Relaxed point defects in HgAgO2 (C2/m)

Each is one defect in a periodic cell, named by the atoms that it adds and removes. Nearby atoms may have rearranged, and its site needn't be the most stable one. Unless it was free, the lattice is the bulk crystal's, which may come from another functional.

One O vacancy (Ag16Hg16O31), relaxed in r2SCAN:
63
Lattice="6.3786 -6.6602 -0.7993 6.3786 6.6602 -0.7993 -9.9604 0 12.699" pbc="T T T"
Hg 6.206 0 -0.354
O 8.301 -1.656 0.465
O 8.302 1.668 0.465
O 5.102 -3.319 0.83
O 5.103 3.333 0.833
O 1.944 -1.656 1.256
O 1.941 1.669 1.256
O -1.207 -0.002 1.692
Ag 8.624 0.005 1.8
Ag 5.502 -1.544 1.97
Ag 5.499 1.551 1.968
Ag 5.423 -4.96 2.183
Ag 5.422 4.967 2.183
Ag 2.265 -3.323 2.578
Ag 2.257 0.006 2.574
Ag 2.262 3.334 2.577
O 5.864 0.004 3.39
O 5.771 -3.363 3.51
O 5.768 3.375 3.506
O 2.574 -4.984 3.899
O 2.591 -1.652 3.884
O 2.59 1.666 3.884
O 2.573 4.994 3.899
O -0.717 -0.002 4.27
Hg 4.619 0.003 5.02
Hg 1.38 -4.981 5.539
Hg 1.414 -1.649 5.537
Hg 1.411 1.657 5.536
Hg 1.379 4.99 5.54
Hg -1.772 -3.272 5.953
Hg -1.816 0 5.989
Hg -1.77 3.278 5.955
O 3.496 0.001 6.724
O 0.229 -5.014 7.207
O 0.248 -1.639 7.196
O 0.246 1.643 7.195
O 0.232 5.021 7.211
O -2.915 -3.286 7.631
O -2.915 3.285 7.631
O -2.973 0 7.673
Ag 3.687 -1.659 8.083
Ag 3.684 1.661 8.082
Ag 0.457 -3.327 8.525
Ag 0.473 0.002 8.518
Ag 0.457 3.331 8.526
Ag -2.773 -1.636 9.009
Ag -2.772 1.637 9.011
Ag -5.875 0.005 9.335
O 3.875 0.002 9.423
O 0.678 -1.638 9.85
O 0.68 1.642 9.852
O -2.481 -3.351 10.247
O -2.479 3.35 10.25
O -2.768 -0.001 10.394
O -5.672 -1.65 10.659
O -5.669 1.658 10.663
Hg 2.717 0 11.097
Hg -0.509 -1.63 11.494
Hg -0.507 1.638 11.494
Hg -3.671 -3.342 11.886
Hg -3.67 3.348 11.888
Hg -6.855 -1.661 12.297
Hg -6.856 1.671 12.297
